Relaxed surfaces of Zr8Ni9Si7 (Cm)

Miller indices refer to the conventional cell with roughly a = 13.0 Å, b = 7.6 Å, c = 7.3 Å, beta = 90.1°. A slab's termination, or an adsorbate's site, needn't be the most stable one. Unless it was free, the lattice is the bulk crystal's, which may come from another functional.

A (201) slab (27 Ni, 21 Si and 24 Zr atoms), relaxed in r2SCAN with the first 24 atoms held:
72
Lattice="7.6276 0 0 -3.8138 9.7385 0 0 0 27.904" pbc="T T F"
Si 3.814 0.721 12.277
Si 0 0.71 12.358
Zr 1.9 2.721 12.421
Zr 5.728 2.721 12.421
Zr 0 7.741 12.486
Zr 3.814 7.696 12.511
Ni -1.874 5.737 12.922
Ni 1.874 5.737 12.922
Ni 3.814 4.344 13.386
Si 0 4.444 13.386
Ni 1.924 0.118 13.552
Ni 5.704 0.118 13.552
Ni 3.814 1.944 14.298
Ni 0 2.065 14.305
Si -1.895 7.538 14.489
Si 1.895 7.538 14.489
Ni 0 6.255 14.942
Ni 3.814 6.271 14.929
Zr 1.969 4.244 15.299
Zr 5.659 4.244 15.299
Si 1.911 1.473 15.503
Si 5.717 1.473 15.503
Zr 3.814 9.219 15.477
Zr 0 9.171 15.627
Zr 0 3.101 7.816
Zr 3.814 3.142 7.798
Si 3.814 5.98 7.798
Zr -1.988 8.012 7.808
Zr 1.988 8.012 7.808
Si 0 6.038 7.861
Ni 1.945 1.364 8.334
Ni 5.683 1.364 8.334
Ni 0 0.049 8.474
Si 3.814 0.153 8.472
Ni -1.914 5.201 8.615
Ni 1.914 5.201 8.615
Ni 3.814 7.501 9.631
Ni 0 7.686 9.566
Si 1.919 3.151 9.733
Si 5.708 3.151 9.733
Ni 3.814 1.895 10.2
Ni 0 1.959 10.231
Zr -1.992 9.633 10.524
Zr 1.992 9.633 10.524
Zr 0 4.877 10.655
Si -1.885 6.867 10.673
Si 1.885 6.867 10.673
Zr 3.814 4.851 10.783
Si 0 5.044 17.067
Zr 0 2.306 17.248
Zr 3.814 2.327 17.25
Si 3.814 5.053 17.207
Zr -1.935 7.058 17.235
Zr 1.935 7.058 17.235
Ni 1.897 0.321 17.655
Ni 5.731 0.321 17.655
Ni 0 8.628 18.174
Si 3.814 8.823 18.166
Ni 1.865 4.337 18.264
Ni 5.763 4.337 18.264
Ni 0 6.396 19.119
Ni 3.814 6.779 19.321
Ni 3.814 0.871 19.419
Si 1.908 2.081 19.408
Si 5.72 2.081 19.408
Ni 0 0.89 19.501
Zr -1.797 8.757 19.963
Zr 1.797 8.757 19.963
Zr 0 3.878 20.143
Zr 3.814 3.923 20.092
Si -1.926 5.863 20.098
Si 1.926 5.863 20.098

A (20-1) slab (27 Ni, 21 Si and 24 Zr atoms), relaxed in r2SCAN with the first 24 atoms held:
72
Lattice="7.6276 0 0 -3.8138 9.6136 0 0 0 27.9749" pbc="T T F"
Si -1.895 8.403 12.339
Si 1.895 8.403 12.339
Zr 0 6.39 12.36
Zr 3.814 6.419 12.403
Zr 1.9 1.535 12.518
Zr 5.728 1.535 12.518
Ni 0 3.481 12.96
Ni 3.814 3.487 13.081
Si 1.911 4.737 13.415
Si 5.717 4.737 13.415
Ni 3.814 8.981 13.549
Ni 0 8.996 13.564
Ni -1.874 7.046 14.303
Ni 1.874 7.046 14.303
Si 3.814 1.614 14.521
Si 0 1.696 14.523
Ni 1.924 2.948 14.979
Ni 5.704 2.948 14.979
Zr 0 4.932 15.398
Zr 3.814 5.087 15.429
Si 0 7.651 15.537
Zr -1.969 9.575 15.522
Zr 1.969 9.575 15.522
Ni 3.814 7.663 15.636
Zr 0 1.178 7.713
Zr 3.814 1.234 7.806
Zr -1.897 5.979 7.787
Zr 1.897 5.979 7.787
Si 1.92 3.126 7.853
Si 5.708 3.126 7.853
Ni 3.814 7.795 8.313
Ni 3.814 4.094 8.443
Ni 0 7.802 8.395
Si -1.906 8.968 8.417
Si 1.906 8.968 8.417
Ni 0 3.925 8.602
Ni 1.816 1.495 9.606
Ni 5.811 1.495 9.606
Si 0 5.946 9.718
Si 3.814 6.03 9.719
Ni -1.894 7.234 10.177
Ni 1.894 7.234 10.177
Ni 3.814 2.321 10.617
Zr 1.977 4.236 10.649
Zr 5.651 4.236 10.649
Zr 3.814 9.196 10.574
Zr 0 9.31 10.612
Si 0 2.348 10.704
Zr 0 2.152 17.226
Zr 3.814 2.151 17.209
Si 1.909 4.144 17.209
Si 5.719 4.144 17.209
Zr -1.898 6.884 17.358
Zr 1.898 6.884 17.358
Ni 0 8.842 17.75
Ni 3.814 8.828 17.837
Si 1.896 0.482 18.219
Si 5.732 0.482 18.219
Ni 0 4.775 18.411
Ni 3.814 4.807 18.361
Ni 1.912 2.652 19.229
Ni 5.716 2.652 19.229
Si 0 7.118 19.524
Si 3.814 7.094 19.546
Ni -1.909 8.328 19.618
Ni 1.909 8.328 19.618
Zr 3.814 0.521 20.139
Zr 0 0.681 20.161
Zr -1.9 5.247 20.207
Zr 1.9 5.247 20.207
Si 3.814 3.327 20.294
Ni 0 3.355 20.392

A (11-1) slab (27 Ni, 21 Si and 24 Zr atoms), relaxed in r2SCAN with the first 24 atoms held:
72
Lattice="7.4933 0 0 3.5305 9.7212 0 0 0 28.4532" pbc="T T F"
Ni 2.713 1.11 12.371
Si 4.884 6.382 12.413
Si 7.673 8.988 12.571
Zr 8.331 3.102 12.777
Zr 10.307 8.226 12.75
Ni 5.435 4.19 12.985
Ni 2.849 5.357 13.088
Zr 7.478 6.324 13.286
Zr 5.58 1.468 13.384
Ni 0.616 0.568 13.553
Si 3.41 3.16 13.669
Ni 5.643 8.375 13.668
Ni 8.184 8.646 14.821
Si 6.829 4.176 14.854
Si 9.602 6.801 14.991
Zr 2.716 0.973 15.134
Zr 4.687 5.897 15.125
Ni 7.301 2.022 15.51
Ni 4.808 3.136 15.545
Zr 1.915 4.156 15.76
Zr 3.566 8.98 15.829
Si 6.145 8.056 15.914
Si 5.306 0.895 16.082
Ni 7.55 6.212 16.061
Si 4.925 1.034 7.583
Si 7.799 3.585 7.664
Ni 6.406 5.417 7.825
Zr 2.929 2.814 7.922
Zr 4.482 7.377 8.028
Ni 2.929 0.035 8.338
Ni 8.994 8.653 8.262
Zr 7.592 0.952 8.435
Ni 4.19 4.963 8.645
Zr 9.192 5.791 8.583
Si 7.058 7.549 8.648
Ni 5.731 3.036 8.674
Ni 8.264 3.314 9.954
Si 10.458 8.544 9.971
Si 2.169 1.478 10.143
Zr 4.783 0.562 10.304
Zr 6.344 5.378 10.303
Ni 3.433 6.416 10.629
Ni 8.403 7.518 10.652
Zr 3.651 3.638 10.937
Zr 5.555 8.527 10.866
Si 6.231 2.733 10.996
Ni 7.614 0.878 11.171
Si 8.928 5.286 11.232
Si 1.277 1.982 17.276
Ni 2.633 6.44 17.253
Si 4.05 4.583 17.474
Zr 6.672 3.81 17.632
Zr 8.225 8.449 17.674
Ni 5.376 9.519 17.884
Ni 6.723 0.974 17.953
Zr 3.872 1.921 18.159
Zr 5.5 6.771 18.19
Ni 8.032 5.857 18.429
Ni 2.03 3.965 18.547
Si 3.309 8.517 18.53
Ni 4.582 4.271 19.808
Zr 1.061 1.522 19.944
Si 6.014 2.361 19.932
Zr 2.677 6.272 19.946
Si 6.708 9.507 19.853
Ni 4.764 8.357 20.237
Ni 7.284 7.351 20.27
Zr 9.276 9.421 20.543
Zr 7.474 4.626 20.646
Ni 3.875 1.855 20.666
Si 2.515 3.681 20.837
Si 5.32 6.259 20.904

A (111) slab (27 Ni, 21 Si and 24 Zr atoms), relaxed in r2SCAN with the first 24 atoms held:
72
Lattice="7.4933 0 0 -3.6917 9.7854 0 0 0 28.3652" pbc="T T F"
Ni -2.659 8.215 12.339
Ni -0.344 2.853 12.367
Si 2.458 0.305 12.455
Zr 5.048 1.242 12.622
Zr 2.997 6.137 12.686
Ni 0.133 5.176 12.912
Ni 5.051 3.979 13.017
Zr 2.184 2.937 13.278
Zr 0.206 7.928 13.284
Si 2.8 8.791 13.423
Ni 0.463 0.769 13.631
Si -1.918 6.186 13.599
Ni 2.957 0.629 14.738
Si 1.539 5.149 14.762
Si 4.355 2.495 14.937
Zr -0.567 3.389 14.963
Zr -2.624 8.283 15.228
Ni 2.041 7.356 15.29
Ni -0.5 6.182 15.451
Zr 5.849 0.32 15.733
Zr 4.118 5.148 15.689
Si 0.935 1.22 15.838
Ni 2.329 3.08 16.026
Si 0.01 8.391 16.003
Si 2.404 5.718 7.604
Ni -0.451 8.358 7.617
Zr 6.618 1.701 7.934
Ni 1.1 3.82 7.875
Zr -2.398 6.723 7.882
Ni 3.837 0.764 8.187
Ni -2.779 9.312 8.345
Zr 2.132 8.281 8.44
Zr 3.809 3.511 8.478
Si -1.116 4.325 8.495
Si 1.752 1.661 8.597
Ni 0.353 6.146 8.7
Ni 2.864 5.956 9.916
Si 5.176 0.709 9.953
Zr -0.669 8.729 10.101
Si 4.226 7.802 10.159
Ni 5.679 2.916 10.43
Zr 0.983 3.833 10.393
Ni 3.068 1.749 10.586
Zr 0.26 0.712 10.848
Zr -1.718 5.648 10.879
Si 0.842 6.569 10.963
Si 3.634 3.932 11.175
Ni 2.218 8.435 11.186
Ni 4.922 2.848 17.18
Ni 3.516 7.298 17.2
Si -1.163 4.737 17.326
Zr 1.41 5.656 17.47
Zr 3.045 0.753 17.57
Ni -3.417 9.609 17.791
Ni 1.419 8.391 17.851
Zr 0.275 2.579 18.067
Zr -1.43 7.366 18.116
Si 2.889 3.445 18.253
Si 5.651 0.783 18.431
Ni 4.341 5.208 18.437
Ni -0.661 5.038 19.682
Zr 3.304 7.813 19.71
Si 0.753 6.968 19.832
Si -2.096 9.577 19.803
Zr 5.004 2.96 19.946
Ni 7.135 0.935 20.128
Ni 2.188 2.005 20.071
Zr 2.225 4.73 20.508
Zr 0.497 9.597 20.45
Ni -1.39 7.478 20.578
Si 4.764 5.626 20.699
Si 0.182 3.033 20.783
